Relaxed crystal structures

KNO3 (Pnma), relaxed in r2SCAN+rVV10:
{"group": "Pnma", "cell": {"a": 6.051, "b": 5.387, "c": 9.135}, "sites": [["K", "4c", 0.245, 0.25, 0.0835], ["N", "4c", 0.0973, 0.25, 0.7458], ["O", "4c", 0.1011, 0.25, 0.6086], ["O", "8d", 0.0973, 0.0484, 0.8146]]}

Mg3AsN (I4/mcm), no spin, relaxed in r2SCAN+rVV10:
{"group": "I4/mcm", "cell": {"a": 5.928, "c": 8.421}, "sites": [["As", "4b", 0, 0.5, 0.25], ["N", "4c", 0, 0, 0], ["Mg", "4a", 0, 0, 0.25], ["Mg", "8h", 0.2255, 0.7255, 0]]}
